Relaxed structures: amorphous Hf79Ta21 oxide

A learned potential made each cell by melting and quenching, and DFT then relaxed it at 0 K.

A cell of the glass, with its volume free (Hf25O65Ta6), relaxed in r2SCAN+rVV10:
96
Lattice="10.8436 0 0 0 10.8436 0 0 0 10.8436" pbc="T T T"
Hf 2.897 9.237 0.395
O 3.782 0.397 0.563
O 4.628 4.723 0.583
O 2.919 7.051 0.563
O 5.003 8.829 0.558
O 9.469 9.814 0.629
O 9.949 7.127 0.903
O 10.63 1.576 1.248
Ta 8.891 3.592 1.216
Hf 2.815 5.174 1.379
O 1.281 9.013 1.555
Hf 8.057 7.281 1.776
O 2.607 3.233 1.942
O 7.987 5.169 1.901
O 5.554 2.752 1.957
O 6.118 6.902 2.046
O 10.467 4.13 2.098
Hf 3.964 1.554 2.205
Hf 5.909 4.803 2.226
O 8.229 2.359 2.458
Hf 0.281 7.597 2.514
Hf 5.465 8.997 2.544
O 3.472 9.464 2.563
O 5.697 0.196 2.705
O 2.003 0.933 2.662
Hf 0.853 2.619 2.668
O 1.687 6.161 2.77
O 7.522 9.008 2.773
O 4.112 5.362 3.005
O 9.31 7.334 3.432
O 10.659 9.598 3.487
Hf 6.641 1.803 3.569
Hf 1.796 10.048 3.591
O 6.438 3.974 4.01
O 4.439 1.849 4.13
O 4.913 7.872 4.173
Hf 3.224 6.602 4.282
Hf 8.87 9.247 4.314
O 1.666 8.037 4.4
O 8.215 0.336 4.554
O 0.808 2.953 4.571
O 2.33 0.143 5.238
O 1.944 5.517 5.441
O 9.106 3.166 5.538
O 7.491 8.362 5.612
O 6.687 2.023 5.657
O 4.66 5.531 5.689
Hf 3.914 1.138 5.892
Hf 0.067 4.04 6.049
Hf 6.155 4.004 6.004
O 10.328 5.965 5.981
Hf 5.681 7.423 5.988
O 10.082 8.477 5.957
Ta 8.696 1.448 6.097
O 7.088 5.904 6.193
O 4.83 10.287 6.189
Hf 1.033 7.474 6.263
O 3.505 7.634 6.355
O 10.406 0.701 6.494
O 4.326 3.145 6.608
Hf 8.746 7.025 6.597
Hf 3.136 4.776 6.951
O 1.598 3.485 7.345
O 1.6 9.103 7.34
Hf 3.721 9.365 7.59
O 2.915 0.659 7.734
O 1.564 6.16 7.814
O 5.743 8.271 7.817
O 8.13 1.472 7.866
O 9.987 3.823 7.904
Hf 0.808 0.016 7.972
O 6.809 3.987 8.009
O 9.004 7.283 8.479
O 3.797 5.223 8.762
Hf 8.39 3.107 8.994
O 10.163 10.04 9.073
O 4.8 10.261 9.133
O 0.036 1.554 9.203
Hf 0.788 3.462 9.281
O 3.609 8.059 9.294
O 5.022 2.366 9.514
Ta 2.288 6.635 9.546
Ta 3.695 1.055 9.597
Hf 5.524 4.346 9.656
O 5.889 6.408 9.771
O 0.85 7.774 9.807
Ta 5.856 8.205 9.766
O 2.039 10.395 9.785
O 2.369 2.395 9.875
Hf 9.728 8.297 10.038
O 9.899 3.779 10.374
O 1.651 4.991 10.456
O 8.384 1.649 10.568
O 7.309 3.97 10.619
O 7.598 8.214 10.647
Ta 9.901 0.589 10.683

A cell of the glass, with its volume free (Hf26O67Ta6), relaxed in r2SCAN+rVV10:
99
Lattice="10.7578 0 0 0 10.7578 0 0 0 10.7578" pbc="T T T"
Ta 4.051 5.59 0.012
O 10.432 5.606 0.177
O 0.417 8.378 0.313
O 4.808 3.862 0.393
O 9.212 0.651 0.51
O 7.713 5.801 0.632
Ta 0.686 3.885 0.671
O 2.42 2.817 0.86
O 9.406 3.399 0.884
O 6.712 0.288 1.077
Ta 9.931 9.52 1.152
O 1.026 10.753 1.23
Ta 8.059 2.154 1.28
O 4.6 8.914 1.402
O 3.631 0.774 1.724
O 4.329 6.248 1.716
Hf 4.325 2.685 2.038
O 6.566 3.174 1.984
O 9.109 8.024 2.168
Hf 8.697 6.028 2.306
O 0.724 4.245 2.409
Hf 5.543 10.568 2.571
Hf 2.081 10.429 2.947
Hf 3.802 7.682 3.032
O 1.859 8.441 3.016
O 9.786 10.125 3.041
O 8.309 1.623 3.1
O 3.036 3.285 3.324
O 5.45 1.618 3.548
O 8.58 4.29 3.472
O 10.438 6.241 3.497
O 6.749 9.391 3.474
O 7.47 6.731 3.716
O 3.891 9.841 3.83
O 0.083 2.35 3.919
O 2.74 6.207 3.857
Hf 6.962 3.1 4.054
O 5.277 4.542 4.069
Hf 8.422 8.641 4.128
Hf 10.473 4.194 4.254
Hf 9.845 0.796 4.488
O 1.131 0.031 4.572
Hf 1.019 7.114 4.694
O 4.919 7.7 4.699
Ta 3.367 4.44 4.769
Hf 6.226 6.178 5.299
O 8.345 10.333 5.269
O 1.421 4.868 5.373
O 10.417 8.733 5.444
O 7.953 2.032 5.569
O 7.136 4.437 5.777
O 2.296 8.341 5.886
Hf 4.124 9.271 5.869
O 3.576 3.041 6.027
O 4.104 5.686 6.049
O 7.761 7.784 6.034
O 10.409 6.392 6.133
O 9.826 3.726 6.17
O 3.033 0.085 6.516
O 10.483 0.756 6.555
O 5.894 9.923 6.579
Hf 1.073 9.971 6.623
Hf 7.419 0.441 6.757
Hf 8.048 3.391 7.212
Hf 0.412 4.919 7.317
O 5.961 6.525 7.259
Hf 9.532 7.842 7.288
Hf 2.965 1.855 7.48
O 6.204 2.12 7.569
O 1.375 3.103 7.62
Hf 3.951 6.386 7.858
Hf 6.536 8.306 7.913
O 4.31 8.419 7.879
O 8.126 9.719 8.023
O 1.941 6.07 8.064
O 0.361 8.779 8.088
O 8.584 1.451 8.276
Hf 10.6 1.916 8.307
O 1.466 0.652 8.498
O 9.715 3.9 8.595
O 10.259 6.345 8.591
O 8.048 7.189 8.689
O 7.153 4.383 8.778
O 4.299 4.699 8.888
O 3.837 1.918 9.257
Hf 5.6 3.083 9.265
O 6.014 9.562 9.568
Hf 8.603 5.52 9.691
Hf 0.985 6.91 9.887
O 5.244 6.893 9.866
Hf 7.705 10.737 9.964
O 2.974 7.397 10.119
O 3.181 10.121 10.062
O 0.497 2.24 10.224
O 7.031 2.08 10.292
Ta 4.378 8.783 10.265
Hf 2.176 1.056 10.616
O 8.604 9.122 10.638
O 2.086 5.232 10.742

A cell of the glass, with its volume free (Hf25O65Ta6), relaxed in r2SCAN+rVV10:
96
Lattice="10.6712 0 0 0 10.6712 0 0 0 10.6712" pbc="T T T"
Hf 9.924 2.716 0.119
Hf 3.752 0.491 0.213
O 5.121 4.249 0.253
Hf 2.441 5.275 0.44
O 8.577 1.231 0.491
Hf 7.923 7.472 0.454
O 3.377 2.459 0.836
O 0.91 3.684 0.871
O 3.997 6.766 0.93
O 7.87 9.467 0.926
O 5.651 1.063 1.093
Hf 9.765 10.336 1.21
O 0.334 1.27 1.304
O 1.016 6.235 1.404
O 9.04 3.907 1.58
O 9.294 6.799 1.945
O 6.734 6.706 1.953
O 3.026 0.438 2.101
Hf 4.754 3.404 2.065
O 5.243 9.143 2.181
Hf 1.908 2.216 2.262
O 2.784 4.352 2.261
Hf 10.548 4.777 2.377
O 1.977 8.675 2.555
Hf 4.918 7.24 2.806
Hf 6.121 0.13 2.872
Hf 0.452 7.634 2.939
O 10.061 9.464 2.959
O 4.793 5.114 3.197
O 5.893 2.24 3.296
Hf 7.894 6.158 3.58
O 0.748 3.359 3.66
O 3.428 2.689 3.849
Hf 2.857 9.955 3.761
O 7.788 10.419 3.897
O 1.39 0.896 3.951
O 1.78 6.185 4.044
O 9.936 5.707 4.13
O 4.701 0.189 4.284
O 3.894 8.226 4.321
O 9.069 2.198 4.415
Hf 3.156 4.728 4.435
O 6.146 6.733 4.521
O 8.341 7.811 4.454
Ta 9.14 9.428 4.796
O 7.499 4.598 4.942
Ta 0.213 1.982 5.022
O 0.169 8.171 4.957
Ta 4.889 1.999 5.135
O 4.825 3.87 5.556
O 10.165 0.266 5.704
O 6.635 1.835 5.768
Hf 0.628 6.345 5.756
O 2.627 9.919 5.828
Ta 8.144 2.976 5.939
O 4.036 6.167 5.924
Hf 6.006 5.509 6.145
O 10.123 3.479 6.215
O 1.962 4.638 6.326
Hf 3.859 8.305 6.39
O 3.969 1.377 6.671
O 1.295 1.856 6.735
O 8.693 9.245 6.709
O 5.67 9.097 6.764
O 1.955 7.304 7.002
O 7.374 6.701 7.18
O 8.558 1.812 7.364
O 10.451 5.658 7.428
Ta 2.528 0.403 7.484
O 7.369 4.199 7.481
Hf 9.608 0.241 7.774
Hf 3.054 5.706 7.831
Hf 7.121 8.551 7.904
Hf 0.575 3.547 7.967
O 0.778 10.068 8.04
O 4.862 4.653 8.091
O 4.493 7.174 8.163
O 3.183 9.323 8.204
Hf 8.719 5.665 8.419
O 8.053 10.182 8.887
O 10.59 1.812 9.017
O 2.089 4.386 9.12
O 2.868 1.122 9.181
Ta 6.127 4.046 9.348
O 9.809 4.154 9.329
Hf 1.434 8.659 9.348
O 6.503 2.22 9.399
O 8.96 7.387 9.362
O 2.408 6.856 9.599
O 6.399 7.864 9.816
O 5.201 10.064 9.88
O 7.422 5.269 9.992
Hf 4.367 8.09 9.975
Hf 6.918 0.451 10.259
O 0.006 9.158 10.655
O 2.786 9.334 10.651

A cell of the glass, with its volume free (Hf26O67Ta6), relaxed in r2SCAN+rVV10:
99
Lattice="10.8372 0 0 0 10.8372 0 0 0 10.8372" pbc="T T T"
O 6.853 6.17 0.164
O 9.395 1.079 0.289
O 3.956 2.24 0.257
Hf 0.128 3.928 0.33
Hf 3.71 9.161 0.276
Ta 0.286 0.437 0.443
O 2.376 10.658 0.413
O 6.504 3.656 0.498
O 7.128 8.935 0.599
Hf 6.459 0.045 0.761
O 4.234 4.931 0.768
O 0.979 2.197 0.916
O 9.072 3.983 0.862
Hf 2.666 6.259 1.131
O 1.055 7.603 1.505
O 9.552 8.268 1.465
Ta 4.845 3.161 1.555
O 1.436 4.684 1.819
O 4.826 10.005 1.801
Hf 7.439 5.19 1.851
O 3.708 7.736 1.92
O 5.995 1.649 2.043
O 0.215 10.34 2.057
O 7.557 10.567 2.538
Hf 7.766 8.531 2.599
O 9.191 5.661 2.724
O 6.823 6.836 2.781
Ta 0.079 8.596 2.916
O 5.977 4.276 2.97
O 3.632 3.089 3.053
O 8.682 2.359 3.527
Hf 4.161 9.119 3.469
Hf 1.693 3.649 3.56
O 0.703 6.799 3.739
Hf 7.111 1.279 3.792
O 1.96 8.961 3.806
O 9.344 8.109 3.944
O 6.064 8.93 4.138
O 1.282 1.742 4.316
O 10.769 4.144 4.424
Ta 9.876 5.837 4.44
O 2.782 5.072 4.459
O 10.816 10.382 4.549
Hf 4.726 4.172 4.593
O 3.607 10.742 4.577
Hf 10.025 1.519 4.748
O 3.98 7.46 4.704
O 5.666 2.295 4.84
Ta 1.797 10.658 5.128
O 8.319 0.352 5.154
Hf 2.027 7.173 5.222
O 8.323 5.522 5.441
Hf 5.844 7.51 5.637
O 5.743 5.459 5.827
O 0.077 6.629 6.055
O 3.816 3.261 6.197
O 7.601 8.17 6.247
O 1.83 8.995 6.343
O 9.986 2.183 6.549
O 7.205 3.159 6.727
O 1.458 0.649 6.848
Hf 8.085 9.96 6.799
O 6.309 0.241 6.888
Hf 5.472 2.119 6.904
O 2.565 6.259 7.029
O 4.732 8.366 7.104
Ta 7.543 4.927 7.173
O 1.107 4.204 7.359
O 9.893 10.057 7.515
Hf 3.181 4.299 7.798
O 9.297 5.183 7.752
Hf 0.508 2.349 7.945
Hf 0.22 5.926 7.902
O 4.17 0.95 8.002
Hf 0.878 9.818 8.149
O 6.567 6.255 8.31
Hf 5.19 10.004 8.295
O 5.029 3.518 8.419
Hf 3.271 7.565 8.463
O 0.956 7.755 8.559
O 7.152 9.463 8.621
O 2.986 9.634 8.862
O 2.368 2.882 8.973
O 7.474 4.062 9.05
O 3.923 5.713 9.067
O 1 0.812 9.299
O 10.187 3.034 9.46
O 9.141 7.314 9.588
Hf 3.093 1.089 9.723
Hf 7.222 7.769 9.749
O 4.994 8.203 9.673
Hf 5.709 4.913 9.797
O 6.989 1.213 10.083
O 0.612 5.634 10.152
O 0.119 9.597 10.151
O 4.854 10.682 10.24
Hf 8.223 2.703 10.293
O 2.594 7.505 10.436
Hf 10.787 7.689 10.598
